Relaxed surfaces of Sr2Zn3 (Immm)

Miller indices refer to the conventional cell with roughly a = 4.4 Å, b = 11.1 Å, c = 11.8 Å. A slab's termination, or an adsorbate's site, needn't be the most stable one. Unless it was free, the lattice is the bulk crystal's, which may come from another functional.

A (011) slab with Sr2Zn beyond the crystal's formula (Sr8Zn10), relaxed in r2SCAN:
18
Lattice="4.4074 0 0 2.2037 8.0972 0 0 0 28.556" pbc="T T F"
Sr 2.199 5.421 7.846
Sr 4.404 1.531 8.725
Zn 4.403 7.166 9.463
Zn 4.405 4.622 10.028
Zn 2.2 3.41 10.405
Zn 2.201 0.913 11.132
Sr 2.202 6.525 11.905
Sr 4.406 2.696 12.777
Zn 2.203 0.377 13.656
Zn 4.408 0.086 14.9
Sr 4.409 5.865 15.779
Sr 2.205 2.035 16.651
Zn 2.206 7.647 17.424
Zn 2.207 5.151 18.151
Zn 4.41 3.938 18.528
Zn 4.412 1.394 19.093
Sr 4.411 7.029 19.831
Sr 2.208 3.139 20.71

A (011) slab with Sr4 beyond the crystal's formula (Sr16Zn18), relaxed in r2SCAN:
34
Lattice="8.3918 0 0 -2.3148 8.5054 0 0 0 28.556" pbc="T T F"
Sr 4.731 3.553 7.894
Sr 3.561 7.849 7.911
Sr 1.567 0.401 8.729
Sr 0.411 4.712 8.749
Zn 5.837 6.169 9.447
Zn 3.395 5.492 10.038
Zn 4.423 1.21 10.087
Zn 2.737 3.06 10.362
Zn 1.629 7.268 10.431
Zn 0.351 2.38 11.118
Zn -0.801 6.64 11.123
Sr 5.796 3.823 11.85
Sr 4.618 8.154 11.869
Sr 2.596 0.705 12.817
Sr 1.464 4.972 12.788
Zn -1.39 6.468 13.642
Zn -0.228 2.23 13.655
Zn 0.101 0.033 14.914
Zn -1.061 4.271 14.901
Sr 4.506 5.796 15.739
Sr 5.638 1.529 15.768
Sr 1.306 2.677 16.706
Sr 0.17 6.852 16.687
Zn 6.752 4.12 17.438
Zn 5.589 8.366 17.433
Zn 3.159 7.738 18.125
Zn 4.365 3.441 18.194
Zn 3.708 1.009 18.518
Zn 2.68 5.29 18.469
Zn 1.265 0.332 19.109
Sr 6.691 1.789 19.807
Sr 5.535 6.1 19.827
Sr 1.227 7.157 20.645
Sr 2.372 2.947 20.662

A (011) slab with Sr4 beyond the crystal's formula (Sr20Zn24), relaxed in r2SCAN:
44
Lattice="4.4074 0 0 0 16.1945 0 0 0 36.3824" pbc="T T F"
Sr 0 6.299 7.94
Sr 0 10.208 8.769
Zn 2.204 7.983 9.539
Zn 0 7.715 10.825
Sr 2.204 5.376 11.633
Sr 0 13.506 11.7
Sr 2.204 9.657 12.499
Sr 0 1.546 12.664
Zn 0 7.171 13.312
Zn 2.204 15.265 13.391
Zn 2.204 12.738 13.939
Zn 0 4.666 13.992
Zn 2.204 3.425 14.329
Zn 0 11.506 14.308
Zn 0 9.008 15.003
Zn 2.204 0.915 15.057
Sr 2.204 6.549 15.79
Sr 0 14.621 15.825
Sr 0 2.699 16.71
Sr 2.204 10.787 16.663
Zn 2.204 0.364 17.572
Zn 0 8.488 17.562
Zn 0 0.073 18.821
Zn 2.204 8.196 18.81
Sr 0 5.861 19.673
Sr 2.204 13.967 19.72
Sr 2.204 2.011 20.592
Sr 0 10.134 20.557
Zn 2.204 7.645 21.326
Zn 0 15.746 21.379
Zn 2.204 5.135 22.053
Zn 0 13.248 22.074
Zn 0 3.894 22.39
Zn 2.204 12.017 22.443
Zn 2.204 9.49 22.992
Zn 0 1.39 23.071
Sr 0 7.014 23.718
Sr 2.204 15.097 23.884
Sr 2.204 3.185 24.749
Sr 0 11.249 24.683
Zn 0 0.845 25.558
Zn 2.204 0.577 26.844
Sr 0 14.547 27.614
Sr 0 2.261 28.443

A (011) slab with Sr2Zn beyond the crystal's formula (Sr16Zn22), relaxed in r2SCAN:
38
Lattice="8.3918 0 0 -2.3148 8.5054 0 0 0 30.3062" pbc="T T F"
Zn 5.265 8.306 8.035
Sr 4.705 1.291 8.663
Sr 3.6 5.557 8.683
Sr 0.421 2.432 9.594
Sr -0.723 6.643 9.589
Zn 5.851 3.866 10.355
Zn 4.674 8.163 10.414
Zn 3.414 3.219 10.879
Zn 2.234 7.473 10.923
Zn 2.809 0.778 11.258
Zn 1.672 5.03 11.266
Zn 0.427 0.14 12.024
Zn -0.738 4.363 12.011
Sr 5.823 1.605 12.803
Sr 4.682 5.838 12.778
Sr 0.419 6.972 13.645
Sr 1.579 2.722 13.661
Zn 7.15 4.237 14.526
Zn 5.976 8.475 14.516
Zn 7.467 2.035 15.79
Zn 6.294 6.273 15.78
Sr 3.473 7.788 16.645
Sr 4.632 3.538 16.661
Sr 1.543 0.4 17.504
Sr 0.369 4.672 17.528
Zn 6.94 1.865 18.283
Zn 5.79 6.147 18.295
Zn 4.557 1.227 19.048
Zn 3.38 5.48 19.04
Zn 2.818 3.037 19.383
Zn 1.638 7.291 19.427
Zn 0.378 2.347 19.892
Zn -0.799 6.644 19.951
Sr 5.774 3.867 20.717
Sr 4.63 8.078 20.712
Sr 2.661 0.713 21.644
Sr 1.451 4.953 21.623
Zn -0.213 2.204 22.271

A (011) slab with Sr2Zn beyond the crystal's formula (Sr16Zn22), relaxed in r2SCAN:
38
Lattice="4.4074 0 0 0 16.1945 0 0 0 30.3062" pbc="T T F"
Zn 0 15.33 7.968
Sr 2.204 12.953 8.596
Sr 0 4.942 8.731
Sr 2.204 1.073 9.56
Sr 0 9.116 9.62
Zn 2.204 6.675 10.369
Zn 0 14.743 10.37
Zn 2.204 4.155 10.919
Zn 0 12.214 10.876
Zn 2.204 11.019 11.225
Zn 0 2.933 11.284
Zn 0 0.443 11.996
Zn 2.204 8.517 12.022
Sr 0 6.051 12.826
Sr 2.204 14.136 12.751
Sr 0 10.339 13.638
Sr 2.204 2.207 13.65
Zn 2.204 8.023 14.534
Zn 0 16.065 14.506
Zn 0 7.763 15.8
Zn 2.204 15.806 15.773
Sr 2.204 5.427 16.656
Sr 0 13.49 16.669
Sr 0 1.583 17.48
Sr 2.204 9.693 17.556
Zn 0 7.191 18.31
Zn 2.204 15.311 18.285
Zn 0 4.702 19.022
Zn 2.204 12.81 19.081
Zn 2.204 3.479 19.387
Zn 0 11.615 19.43
Zn 2.204 0.959 19.937
Zn 0 9.085 19.936
Sr 2.204 6.561 20.746
Sr 0 14.712 20.687
Sr 0 2.693 21.575
Sr 2.204 10.876 21.711
Zn 0 8.499 22.338

A (011) slab with Zn beyond the crystal's formula (Sr14Zn22), relaxed in r2SCAN:
36
Lattice="4.4074 0 0 0 16.1945 0 0 0 28.556" pbc="T T F"
Sr 2.204 5.196 7.812
Sr 2.204 9.504 8.584
Sr 0 1.203 8.867
Zn 0 13.763 9.167
Zn 0 7.023 9.357
Zn 2.204 15.051 9.66
Zn 2.204 12.584 9.856
Zn 0 4.467 9.999
Zn 0 11.407 10.179
Zn 2.204 3.222 10.389
Zn 0 8.936 10.947
Zn 2.204 0.796 11.256
Sr 2.204 6.439 11.797
Sr 0 14.602 12.183
Sr 2.204 10.745 12.6
Sr 0 2.663 12.832
Zn 0 8.41 13.476
Zn 2.204 0.393 13.805
Zn 2.204 8.168 14.751
Zn 0 0.15 15.08
Sr 0 5.897 15.724
Sr 2.204 14.01 15.956
Sr 0 10.152 16.373
Sr 2.204 2.121 16.759
Zn 2.204 7.764 17.3
Zn 0 15.819 17.609
Zn 2.204 5.338 18.167
Zn 0 13.348 18.377
Zn 0 4.094 18.557
Zn 2.204 12.171 18.7
Zn 2.204 9.704 18.896
Zn 0 1.537 19.199
Zn 0 10.992 19.389
Sr 0 7.357 19.689
Sr 2.204 15.251 19.972
Sr 2.204 3.364 20.744
